Relaxed structures from a DFT study of Y on Si's site in SiGe (F-43m); an ordered alloy

They can include metastable forms, forms that only their symmetry keeps from distorting, and reference structures, such as a clean host or a free molecule. Many lattices were held, and may come from another functional. Learned potentials proposed many of the starting structures, and made any amorphous part.

A supercell with the defect (108 Ge, 107 Si and 1 Y atoms, charge +1), relaxed in r2SCAN:
216
Lattice="-0.0001 0 -16.6403 16.6402 0 0.0001 0 -16.6402 0" pbc="T T T"
Ge 8.329 -13.865 -16.634
Ge 2.752 -13.838 -16.601
Ge -0.001 -11.093 -16.636
Ge 5.55 -11.086 -16.633
Ge 11.092 -11.092 -16.637
Ge 2.775 -8.323 -16.635
Ge 8.321 -8.322 -16.636
Ge 13.865 -8.329 -16.634
Ge 0.023 -5.578 -16.599
Ge 11.086 -5.55 -16.634
Ge 8.322 -2.776 -16.636
Ge 13.837 -2.753 -16.601
Ge 5.578 -0.025 -16.6
Ge 11.093 0.001 -16.636
Si 1.355 -15.291 -15.289
Si 12.483 -15.252 -15.253
Si 15.252 -12.483 -15.253
Si 1.386 -9.707 -15.25
Si 4.161 -6.931 -15.253
Si 6.93 -4.162 -15.253
Si 1.42 -4.123 -15.291
Si 4.123 -1.421 -15.29
Si 9.707 -1.387 -15.251
Si 15.291 -1.356 -15.29
Si 6.949 -15.249 -15.237
Si 4.164 -12.464 -15.236
Si 9.711 -12.479 -15.247
Si 6.935 -9.703 -15.247
Si 12.479 -9.711 -15.247
Si 9.702 -6.935 -15.247
Si 15.249 -6.949 -15.236
Si 12.464 -4.165 -15.236
Ge 0.006 -13.88 -13.882
Ge 5.547 -13.868 -13.862
Ge 11.097 -13.869 -13.865
Ge 2.774 -11.086 -13.855
Ge 8.322 -11.093 -13.864
Ge 13.868 -11.097 -13.865
Ge 0.001 -8.328 -13.855
Ge 5.546 -8.318 -13.864
Ge 11.093 -8.323 -13.864
Ge 2.767 -5.535 -13.882
Ge 8.317 -5.546 -13.864
Ge 13.867 -5.548 -13.862
Ge 0.007 -2.77 -13.892
Ge 5.536 -2.768 -13.881
Ge 11.085 -2.774 -13.855
Ge 2.77 -0.007 -13.892
Ge 8.328 -0.001 -13.856
Ge 13.88 -0.006 -13.882
Si 4.152 -15.262 -12.492
Si 9.713 -15.252 -12.475
Si 15.255 -15.255 -12.488
Si 1.384 -12.488 -12.489
Si 6.934 -12.479 -12.479
Si 12.481 -12.481 -12.479
Si 4.16 -9.698 -12.474
Si 9.707 -9.707 -12.476
Si 15.252 -9.714 -12.474
Si 1.389 -6.924 -12.489
Si 6.932 -6.932 -12.479
Si 12.478 -6.935 -12.479
Si 4.158 -4.159 -12.489
Si 9.698 -4.161 -12.474
Si 15.262 -4.152 -12.492
Si 1.386 -1.387 -12.494
Si 6.925 -1.389 -12.488
Si 12.488 -1.384 -12.489
Ge 2.775 -13.87 -11.1
Ge 8.323 -13.865 -11.094
Ge 13.87 -13.87 -11.098
Ge 0.001 -11.104 -11.096
Ge 5.549 -11.091 -11.095
Ge 11.096 -11.096 -11.092
Ge 2.772 -8.309 -11.096
Ge 8.32 -8.32 -11.093
Ge 13.864 -8.324 -11.094
Ge 0 -5.545 -11.1
Ge 5.544 -5.545 -11.098
Ge 11.09 -5.55 -11.095
Ge 2.772 -2.772 -11.101
Ge 8.309 -2.773 -11.095
Ge 13.869 -2.775 -11.1
Ge 0.002 -0.002 -11.101
Ge 5.545 0 -11.099
Ge 11.104 -0.001 -11.096
Si 1.384 -15.254 -9.714
Si 6.934 -15.254 -9.715
Si 12.486 -15.251 -9.707
Si 4.16 -12.48 -9.715
Si 9.708 -12.48 -9.706
Si 15.251 -12.486 -9.707
Si 1.386 -9.706 -9.725
Si 6.934 -9.705 -9.707
Si 12.479 -9.708 -9.706
Si 4.162 -6.926 -9.707
Si 9.705 -6.934 -9.706
Si 15.253 -6.933 -9.715
Si 1.389 -4.159 -9.714
Si 6.926 -4.162 -9.707
Si 12.479 -4.16 -9.715
Si 4.159 -1.389 -9.714
Si 9.706 -1.387 -9.724
Si 15.253 -1.384 -9.713
Ge 8.332 -16.635 -8.336
Ge 0.001 -13.872 -8.319
Ge 5.551 -13.863 -8.33
Ge 11.097 -13.867 -8.322
Ge 2.777 -11.082 -8.338
Ge 8.323 -11.092 -8.321
Ge 13.867 -11.097 -8.322
Ge 5.547 -8.317 -8.323
Ge 11.091 -8.322 -8.32
Ge 16.635 -8.332 -8.336
Ge 13.863 -5.551 -8.329
Ge 2.773 -5.541 -8.319
Ge 8.317 -5.547 -8.323
Ge -0.001 -2.776 -8.33
Ge 5.54 -2.773 -8.318
Ge 11.083 -2.777 -8.337
Ge 2.776 0.001 -8.33
Ge 13.872 -0.002 -8.319
Si 1.376 -12.452 -6.962
Si 1.396 -6.959 -6.96
Si 6.96 -1.396 -6.961
Si 12.453 -1.377 -6.96
Si 4.161 -15.252 -6.949
Si 9.708 -15.252 -6.938
Si 15.252 -15.252 -6.918
Si 6.933 -12.48 -6.935
Si 12.481 -12.482 -6.936
Si 4.161 -9.706 -6.94
Si 9.707 -9.707 -6.931
Si 15.252 -9.708 -6.938
Si 6.931 -6.931 -6.936
Si 12.48 -6.933 -6.935
Si 4.159 -4.16 -6.915
Si 9.706 -4.161 -6.939
Si 15.252 -4.161 -6.948
Si 1.386 -1.386 -6.948
Ge 5.595 -16.618 -5.595
Ge 8.325 -13.865 -5.552
Ge 2.796 -13.818 -5.598
Ge 5.55 -11.09 -5.552
Ge 8.318 -8.318 -5.55
Ge 13.865 -8.325 -5.552
Ge 16.619 -5.594 -5.594
Ge 11.09 -5.549 -5.552
Ge 13.82 -2.795 -5.595
Ge 11.09 -16.638 -5.548
Ge 13.865 -13.866 -5.539
Ge 11.096 -11.096 -5.549
Ge 16.638 -11.09 -5.548
Ge 2.776 -8.324 -5.549
Ge 5.548 -5.549 -5.539
Ge 2.749 -2.752 -5.532
Ge 8.324 -2.776 -5.549
Ge 0.02 -0.021 -5.535
Si 12.477 -15.255 -4.16
Si 1.395 -15.182 -4.184
Si 6.948 -15.248 -4.155
Si 4.166 -12.466 -4.155
Si 9.711 -12.481 -4.161
Si 15.255 -12.477 -4.161
Si 1.387 -9.707 -4.164
Si 6.933 -9.703 -4.161
Si 12.481 -9.711 -4.161
Si 4.158 -6.937 -4.16
Si 9.703 -6.933 -4.161
Si 15.248 -6.948 -4.155
Si 1.379 -4.23 -4.175
Si 6.937 -4.159 -4.16
Si 12.467 -4.166 -4.155
Si 4.232 -1.382 -4.179
Si 9.707 -1.387 -4.163
Si 15.184 -1.396 -4.181
Ge 3.228 -16.188 -3.025
Ge 16.196 -3.218 -3.012
Ge 11.095 -13.867 -2.769
Ge 5.62 -13.794 -2.776
Ge 2.774 -11.088 -2.772
Ge 8.34 -11.076 -2.781
Ge 13.866 -11.094 -2.769
Ge 0 -8.327 -2.772
Ge 5.549 -8.321 -2.77
Ge 11.075 -8.34 -2.781
Ge 13.794 -5.621 -2.777
Ge 8.321 -5.549 -2.77
Ge 11.088 -2.775 -2.771
Ge 8.327 0 -2.772
Ge 13.858 -16.625 -2.747
Ge 16.625 -13.858 -2.747
Ge 2.792 -5.559 -2.743
Ge 5.559 -2.794 -2.743
Y 1.387 -1.376 -2.282
Si 9.709 -15.252 -1.385
Si 1.39 -12.47 -1.385
Si 12.473 -12.474 -1.385
Si 6.98 -12.433 -1.365
Si 4.161 -9.705 -1.385
Si 9.706 -9.707 -1.375
Si 15.252 -9.709 -1.385
Si 12.433 -6.98 -1.366
Si 1.383 -6.945 -1.384
Si 6.939 -6.939 -1.385
Si 9.705 -4.162 -1.385
Si 6.945 -1.384 -1.385
Si 12.47 -1.391 -1.385
Si 15.257 -15.257 -1.342
Si 4.297 -15.12 -1.264
Si 15.118 -4.299 -1.265
Si 4.154 -4.155 -1.34
Ge 2.698 -2.697 -0.113
Ge 0.072 -0.071 -0.11
Ge 13.855 -13.856 -0.003
Ge 5.558 -5.558 -0.002

A supercell with the defect (256 Ge, 255 Si and 1 Y atoms, charge +1), relaxed in r2SCAN:
512
Lattice="-0.0002 0 -22.1871 22.187 0 0.0002 0 -22.187 0" pbc="T T T"
Ge 16.637 -22.184 -22.184
Ge 8.327 -19.412 -22.183
Ge 13.867 -19.412 -22.184
Ge 5.548 -16.633 -22.183
Ge 22.184 -16.638 -22.184
Ge 2.772 -13.865 -22.183
Ge 8.321 -13.863 -22.185
Ge 19.412 -13.868 -22.183
Ge 0.001 -11.096 -22.184
Ge 5.548 -11.093 -22.184
Ge 2.776 -8.323 -22.184
Ge 19.412 -8.327 -22.183
Ge 11.093 -5.549 -22.183
Ge 16.633 -5.549 -22.183
Ge 8.323 -2.776 -22.184
Ge 13.864 -2.773 -22.184
Ge 11.095 -0.001 -22.183
Ge 2.748 -19.387 -22.146
Ge 0.026 -5.573 -22.145
Ge 19.387 -2.748 -22.146
Ge 5.573 -0.026 -22.145
Si 1.353 -20.835 -20.825
Si 6.947 -20.797 -20.785
Si 12.481 -20.8 -20.799
Si 18.029 -20.799 -20.799
Si 4.164 -18.013 -20.785
Si 9.711 -18.025 -20.796
Si 15.255 -18.027 -20.799
Si 20.799 -18.029 -20.799
Si 1.386 -15.252 -20.798
Si 12.482 -15.253 -20.799
Si 18.026 -15.255 -20.798
Si 6.935 -15.249 -20.796
Si 4.16 -12.479 -20.799
Si 9.707 -12.478 -20.799
Si 15.253 -12.482 -20.799
Si 20.799 -12.482 -20.799
Si 1.386 -9.708 -20.799
Si 6.934 -9.705 -20.799
Si 12.478 -9.707 -20.799
Si 18.025 -9.712 -20.796
Si 4.161 -6.932 -20.798
Si 9.705 -6.934 -20.798
Si 15.249 -6.935 -20.796
Si 20.796 -6.947 -20.785
Si 6.931 -4.161 -20.798
Si 12.479 -4.161 -20.798
Si 18.013 -4.164 -20.785
Si 1.42 -4.124 -20.827
Si 4.124 -1.42 -20.826
Si 9.708 -1.387 -20.798
Si 15.252 -1.387 -20.799
Si 20.836 -1.354 -20.826
Ge 0.005 -19.421 -19.421
Ge 5.547 -19.414 -19.409
Ge 11.096 -19.414 -19.41
Ge 16.64 -19.416 -19.412
Ge 2.773 -16.633 -19.405
Ge 8.321 -16.64 -19.411
Ge 13.869 -16.641 -19.413
Ge 19.415 -16.642 -19.412
Ge -0.001 -13.867 -19.41
Ge 5.547 -13.864 -19.41
Ge 11.094 -13.867 -19.414
Ge 16.641 -13.868 -19.413
Ge 2.774 -11.094 -19.411
Ge 8.32 -11.092 -19.413
Ge 13.867 -11.094 -19.414
Ge 19.414 -11.097 -19.41
Ge 0 -8.327 -19.406
Ge 5.545 -8.321 -19.412
Ge 11.093 -8.32 -19.412
Ge 16.64 -8.321 -19.412
Ge 2.768 -5.54 -19.422
Ge 8.32 -5.546 -19.411
Ge 13.864 -5.547 -19.41
Ge 19.414 -5.547 -19.409
Ge 0.004 -2.77 -19.431
Ge 5.54 -2.768 -19.422
Ge 11.094 -2.775 -19.41
Ge 16.633 -2.773 -19.405
Ge 2.77 -0.004 -19.431
Ge 8.327 0 -19.405
Ge 13.867 0 -19.411
Ge 19.421 -0.005 -19.422
Si 4.154 -20.806 -18.036
Si 9.711 -20.8 -18.022
Si 15.254 -20.8 -18.026
Si 20.801 -20.801 -18.031
Si 1.386 -18.03 -18.03
Si 6.934 -18.026 -18.024
Si 12.482 -18.026 -18.026
Si 18.027 -18.028 -18.026
Si 9.708 -15.253 -18.026
Si 15.254 -15.254 -18.026
Si 20.8 -15.255 -18.025
Si 4.16 -15.249 -18.022
Si 1.386 -12.48 -18.026
Si 6.934 -12.478 -18.026
Si 12.48 -12.48 -18.027
Si 18.026 -12.482 -18.025
Si 4.159 -9.706 -18.025
Si 9.706 -9.706 -18.026
Si 15.253 -9.707 -18.026
Si 20.799 -9.711 -18.022
Si 1.387 -6.929 -18.031
Si 6.932 -6.933 -18.026
Si 12.478 -6.934 -18.025
Si 18.026 -6.934 -18.024
Si 4.159 -4.159 -18.032
Si 9.706 -4.16 -18.025
Si 15.249 -4.16 -18.022
Si 20.806 -4.154 -18.036
Si 1.387 -1.387 -18.034
Si 6.929 -1.387 -18.03
Si 12.48 -1.387 -18.026
Si 18.03 -1.386 -18.03
Ge 2.774 -19.416 -16.644
Ge 8.322 -19.413 -16.638
Ge 13.868 -19.414 -16.639
Ge 19.416 -19.416 -16.643
Ge 0.001 -16.644 -16.642
Ge 5.547 -16.639 -16.638
Ge 11.095 -16.64 -16.64
Ge 16.641 -16.641 -16.64
Ge 2.773 -13.864 -16.636
Ge 8.32 -13.866 -16.64
Ge 13.867 -13.867 -16.641
Ge 19.414 -13.868 -16.638
Ge 0.001 -11.096 -16.637
Ge 5.546 -11.093 -16.638
Ge 11.094 -11.094 -16.641
Ge 16.64 -11.095 -16.64
Ge 2.772 -8.317 -16.643
Ge 8.319 -8.32 -16.64
Ge 13.866 -8.32 -16.64
Ge 19.413 -8.322 -16.638
Ge 0 -5.544 -16.645
Ge 5.544 -5.544 -16.643
Ge 11.093 -5.547 -16.638
Ge 16.639 -5.547 -16.638
Ge 2.772 -2.772 -16.645
Ge 8.317 -2.772 -16.642
Ge 13.864 -2.773 -16.636
Ge 19.416 -2.774 -16.644
Ge 0.001 -0.001 -16.645
Ge 5.544 0 -16.645
Ge 11.096 -0.001 -16.637
Ge 16.643 -0.001 -16.643
Si 1.386 -20.801 -15.257
Si 6.932 -20.801 -15.256
Si 12.482 -20.8 -15.252
Si 18.028 -20.8 -15.256
Si 4.159 -18.029 -15.257
Si 9.708 -18.026 -15.253
Si 15.254 -18.027 -15.253
Si 20.8 -18.028 -15.255
Si 1.386 -15.255 -15.255
Si 6.934 -15.252 -15.253
Si 12.481 -15.253 -15.253
Si 18.027 -15.254 -15.253
Si 4.16 -12.478 -15.251
Si 9.707 -12.48 -15.253
Si 15.253 -12.481 -15.254
Si 20.8 -12.482 -15.251
Si 1.387 -9.705 -15.255
Si 6.933 -9.706 -15.253
Si 12.48 -9.707 -15.254
Si 18.026 -9.708 -15.253
Si 4.16 -6.932 -15.256
Si 9.706 -6.933 -15.253
Si 15.252 -6.934 -15.253
Si 20.801 -6.932 -15.256
Si 1.387 -4.159 -15.257
Si 6.932 -4.16 -15.256
Si 12.477 -4.16 -15.251
Si 18.029 -4.159 -15.256
Si 4.159 -1.387 -15.257
Si 9.705 -1.387 -15.255
Si 15.255 -1.386 -15.255
Si 20.801 -1.386 -15.257
Ge 0.001 -19.415 -13.871
Ge 5.547 -19.414 -13.87
Ge 11.095 -19.413 -13.867
Ge 16.642 -19.415 -13.868
Ge 2.774 -16.642 -13.869
Ge 8.322 -16.639 -13.867
Ge 13.868 -16.64 -13.867
Ge 19.414 -16.642 -13.869
Ge 0 -13.871 -13.866
Ge 5.547 -13.866 -13.867
Ge 11.094 -13.867 -13.867
Ge 16.64 -13.868 -13.867
Ge 2.773 -11.089 -13.866
Ge 8.32 -11.093 -13.867
Ge 13.867 -11.094 -13.868
Ge 19.413 -11.095 -13.866
Ge -0.001 -8.319 -13.869
Ge 5.546 -8.319 -13.868
Ge 11.093 -8.32 -13.867
Ge 16.639 -8.322 -13.868
Ge 2.772 -5.546 -13.871
Ge 8.319 -5.546 -13.869
Ge 13.866 -5.547 -13.867
Ge 19.414 -5.547 -13.87
Ge 0 -2.774 -13.871
Ge 5.545 -2.772 -13.871
Ge 11.089 -2.773 -13.866
Ge 16.642 -2.774 -13.869
Ge 2.773 0 -13.871
Ge 8.319 0.001 -13.869
Ge 13.871 0 -13.866
Ge 19.415 -0.002 -13.871
Si 4.16 -20.801 -12.484
Si 9.707 -20.8 -12.482
Si 15.256 -20.8 -12.479
Si 20.8 -20.8 -12.484
Si 1.386 -18.028 -12.483
Si 6.933 -18.027 -12.483
Si 12.481 -18.027 -12.48
Si 18.026 -18.026 -12.482
Si 4.16 -15.253 -12.482
Si 9.707 -15.253 -12.48
Si 15.253 -15.253 -12.48
Si 20.799 -15.256 -12.479
Si 1.387 -12.48 -12.484
Si 6.933 -12.479 -12.48
Si 12.48 -12.48 -12.48
Si 18.027 -12.481 -12.48
Si 4.16 -9.704 -12.479
Si 9.707 -9.707 -12.48
Si 15.253 -9.707 -12.48
Si 20.801 -9.707 -12.482
Si 1.387 -6.933 -12.483
Si 6.934 -6.934 -12.483
Si 12.479 -6.933 -12.48
Si 18.027 -6.933 -12.483
Si 4.16 -4.16 -12.484
Si 9.704 -4.161 -12.479
Si 15.253 -4.159 -12.482
Si 20.801 -4.16 -12.484
Si 1.386 -1.387 -12.484
Si 6.933 -1.387 -12.483
Si 12.48 -1.387 -12.484
Si 18.027 -1.386 -12.483
Ge 2.775 -19.413 -11.097
Ge 8.322 -19.411 -11.097
Ge 13.869 -19.414 -11.094
Ge 19.413 -19.414 -11.098
Ge 0.001 -16.644 -11.092
Ge 5.549 -16.639 -11.097
Ge 11.095 -16.639 -11.094
Ge 16.641 -16.641 -11.094
Ge 2.774 -13.864 -11.098
Ge 8.322 -13.866 -11.094
Ge 13.867 -13.867 -11.094
Ge 19.413 -13.869 -11.093
Ge -0.001 -11.096 -11.097
Ge 5.547 -11.092 -11.094
Ge 11.094 -11.094 -11.094
Ge 16.639 -11.095 -11.094
Ge 2.772 -8.317 -11.091
Ge 8.32 -8.32 -11.095
Ge 13.866 -8.321 -11.094
Ge 19.411 -8.322 -11.097
Ge -0.001 -5.548 -11.098
Ge 5.547 -5.547 -11.098
Ge 11.092 -5.547 -11.094
Ge 16.639 -5.549 -11.097
Ge 2.773 -2.773 -11.098
Ge 8.316 -2.773 -11.092
Ge 13.864 -2.774 -11.097
Ge 19.413 -2.775 -11.097
Ge 0 0 -11.098
Ge 5.548 0.001 -11.098
Ge 11.096 0.001 -11.097
Ge 16.643 -0.002 -11.091
Si 1.385 -20.8 -9.711
Si 6.935 -20.8 -9.711
Si 12.481 -20.8 -9.708
Si 18.029 -20.796 -9.706
Si 4.16 -18.025 -9.711
Si 9.707 -18.026 -9.708
Si 15.254 -18.027 -9.708
Si 20.796 -18.03 -9.707
Si 6.934 -15.253 -9.708
Si 12.481 -15.253 -9.707
Si 18.026 -15.254 -9.708
Si 1.386 -15.248 -9.714
Si 4.16 -12.48 -9.709
Si 9.707 -12.479 -9.707
Si 15.253 -12.481 -9.707
Si 20.8 -12.481 -9.708
Si 1.388 -9.712 -9.712
Si 6.934 -9.706 -9.708
Si 12.479 -9.707 -9.707
Si 18.027 -9.707 -9.708
Si 4.164 -6.931 -9.706
Si 9.706 -6.934 -9.708
Si 15.253 -6.933 -9.708
Si 20.8 -6.935 -9.711
Si 1.388 -4.161 -9.711
Si 6.93 -4.164 -9.707
Si 12.48 -4.16 -9.709
Si 18.025 -4.159 -9.711
Si 4.161 -1.388 -9.711
Si 9.711 -1.388 -9.714
Si 15.248 -1.386 -9.712
Si 20.799 -1.385 -9.711
Ge 8.331 -22.182 -8.331
Ge 0.001 -19.418 -8.32
Ge 5.55 -19.41 -8.326
Ge 11.096 -19.412 -8.323
Ge 16.64 -19.414 -8.32
Ge 2.778 -16.629 -8.332
Ge 8.322 -16.638 -8.322
Ge 13.869 -16.64 -8.321
Ge 19.413 -16.64 -8.32
Ge 0 -13.867 -8.322
Ge 5.549 -13.864 -8.323
Ge 11.094 -13.866 -8.321
Ge 16.64 -13.869 -8.32
Ge 2.774 -11.095 -8.321
Ge 8.321 -11.092 -8.321
Ge 13.866 -11.094 -8.321
Ge 19.412 -11.096 -8.323
Ge 5.547 -8.321 -8.32
Ge 11.092 -8.32 -8.321
Ge 16.638 -8.322 -8.322
Ge 22.182 -8.33 -8.329
Ge 19.41 -5.55 -8.326
Ge 2.773 -5.542 -8.32
Ge 8.32 -5.547 -8.32
Ge 13.864 -5.549 -8.323
Ge -0.001 -2.775 -8.328
Ge 5.542 -2.773 -8.319
Ge 11.094 -2.773 -8.322
Ge 16.629 -2.778 -8.33
Ge 2.775 0.001 -8.328
Ge 13.866 0 -8.321
Ge 19.418 -0.001 -8.319
Si 1.374 -17.999 -6.958
Si 1.398 -6.959 -6.956
Si 6.96 -1.399 -6.958
Si 18 -1.374 -6.957
Si 4.16 -20.8 -6.945
Si 9.711 -20.8 -6.935
Si 15.251 -20.798 -6.934
Si 20.798 -20.798 -6.919
Si 6.934 -18.026 -6.933
Si 12.481 -18.026 -6.935
Si 18.026 -18.027 -6.935
Si 9.708 -15.253 -6.933
Si 15.255 -15.255 -6.933
Si 20.798 -15.251 -6.935
Si 4.16 -15.249 -6.935
Si 1.386 -12.481 -6.935
Si 6.934 -12.479 -6.935
Si 12.48 -12.48 -6.933
Si 18.026 -12.481 -6.935
Si 4.162 -9.709 -6.935
Si 9.706 -9.705 -6.933
Si 15.253 -9.707 -6.933
Si 20.8 -9.711 -6.934
Si 6.933 -6.933 -6.935
Si 12.479 -6.934 -6.935
Si 18.026 -6.934 -6.933
Si 4.162 -4.162 -6.918
Si 9.709 -4.162 -6.935
Si 15.249 -4.16 -6.934
Si 20.8 -4.16 -6.945
Si 1.386 -1.387 -6.945
Si 12.48 -1.387 -6.935
Ge 5.592 -22.169 -5.593
Ge 2.792 -19.367 -5.594
Ge 22.168 -5.591 -5.591
Ge 19.368 -2.791 -5.593
Ge 16.635 -22.184 -5.546
Ge 8.325 -19.411 -5.549
Ge 13.866 -19.412 -5.547
Ge 19.411 -19.411 -5.54
Ge 5.55 -16.635 -5.549
Ge 11.097 -16.639 -5.549
Ge 16.642 -16.642 -5.545
Ge 22.184 -16.635 -5.547
Ge 2.774 -13.864 -5.548
Ge 8.322 -13.864 -5.549
Ge 13.868 -13.868 -5.547
Ge 19.412 -13.866 -5.547
Ge 0 -11.098 -5.547
Ge 5.549 -11.095 -5.547
Ge 11.093 -11.093 -5.548
Ge 16.639 -11.097 -5.549
Ge 2.776 -8.325 -5.546
Ge 8.319 -8.319 -5.545
Ge 13.864 -8.322 -5.55
Ge 19.411 -8.325 -5.549
Ge 5.549 -5.549 -5.54
Ge 11.094 -5.549 -5.548
Ge 16.635 -5.549 -5.549
Ge 2.754 -2.756 -5.535
Ge 8.325 -2.776 -5.547
Ge 13.863 -2.774 -5.547
Ge 0.018 -0.018 -5.537
Ge 11.097 0 -5.548
Si 6.946 -20.795 -4.153
Si 12.481 -20.8 -4.161
Si 18.024 -20.801 -4.159
Si 1.392 -20.732 -4.181
Si 4.165 -18.014 -4.153
Si 9.712 -18.025 -4.159
Si 15.253 -18.027 -4.16
Si 20.801 -18.024 -4.159
Si 1.386 -15.25 -4.161
Si 12.482 -15.253 -4.159
Si 18.028 -15.254 -4.161
Si 6.935 -15.248 -4.16
Si 4.161 -12.479 -4.161
Si 9.707 -12.479 -4.159
Si 15.254 -12.482 -4.16
Si 20.8 -12.482 -4.16
Si 1.387 -9.711 -4.161
Si 6.933 -9.707 -4.16
Si 12.479 -9.707 -4.16
Si 18.025 -9.712 -4.159
Si 4.159 -6.937 -4.159
Si 9.707 -6.933 -4.161
Si 15.248 -6.935 -4.159
Si 20.795 -6.946 -4.153
Si 1.383 -4.226 -4.175
Si 6.937 -4.16 -4.159
Si 12.479 -4.161 -4.161
Si 18.015 -4.165 -4.153
Si 4.228 -1.384 -4.179
Si 9.71 -1.387 -4.161
Si 15.25 -1.386 -4.161
Si 20.734 -1.392 -4.179
Ge 3.222 -21.74 -3.026
Ge 21.745 -3.215 -3.016
Ge 11.098 -19.413 -2.772
Ge 16.638 -19.412 -2.77
Ge 5.619 -19.342 -2.771
Ge 2.773 -16.634 -2.772
Ge 8.346 -16.615 -2.78
Ge 13.869 -16.64 -2.772
Ge 19.412 -16.638 -2.77
Ge -0.001 -13.866 -2.771
Ge 5.548 -13.863 -2.772
Ge 11.098 -13.863 -2.774
Ge 16.64 -13.869 -2.773
Ge 2.775 -11.095 -2.771
Ge 8.321 -11.092 -2.772
Ge 13.863 -11.098 -2.775
Ge 19.413 -11.098 -2.772
Ge 0 -8.327 -2.772
Ge 5.548 -8.323 -2.77
Ge 11.092 -8.321 -2.772
Ge 16.615 -8.346 -2.78
Ge 19.342 -5.619 -2.772
Ge 8.322 -5.549 -2.77
Ge 13.863 -5.548 -2.772
Ge 11.094 -2.775 -2.771
Ge 16.634 -2.773 -2.772
Ge 8.327 0 -2.772
Ge 13.866 0.001 -2.771
Ge 19.405 -22.169 -2.745
Ge 22.17 -19.404 -2.745
Ge 2.793 -5.557 -2.744
Ge 5.557 -2.793 -2.744
Y 1.387 -1.379 -2.257
Si 9.711 -20.799 -1.385
Si 15.252 -20.8 -1.385
Si 1.39 -18.017 -1.384
Si 6.983 -17.977 -1.369
Si 12.482 -18.026 -1.386
Si 18.02 -18.02 -1.386
Si 15.251 -15.251 -1.385
Si 20.799 -15.252 -1.385
Si 4.161 -15.249 -1.385
Si 9.72 -15.24 -1.381
Si 1.387 -12.481 -1.386
Si 6.934 -12.478 -1.386
Si 12.48 -12.48 -1.386
Si 18.026 -12.483 -1.386
Si 4.16 -9.709 -1.385
Si 9.709 -9.709 -1.385
Si 15.241 -9.72 -1.381
Si 20.799 -9.711 -1.385
Si 17.977 -6.983 -1.369
Si 1.383 -6.943 -1.384
Si 6.94 -6.94 -1.386
Si 12.478 -6.934 -1.386
Si 9.708 -4.161 -1.385
Si 15.249 -4.162 -1.385
Si 6.944 -1.384 -1.384
Si 12.48 -1.387 -1.386
Si 18.017 -1.39 -1.384
Si 20.804 -20.804 -1.339
Si 4.293 -20.668 -1.265
Si 20.667 -4.294 -1.265
Si 4.155 -4.155 -1.338
Ge 2.704 -2.703 -0.099
Ge 0.068 -0.067 -0.096
Ge 19.402 -19.402 -0.002
Ge 11.097 -16.64 0.002
Ge 16.637 -16.637 0
Ge 13.866 -13.865 0
Ge 11.095 -11.095 0
Ge 16.64 -11.098 0.001
Ge 8.324 -8.324 0
Ge 13.863 -8.321 0.002
Ge 5.559 -5.559 0
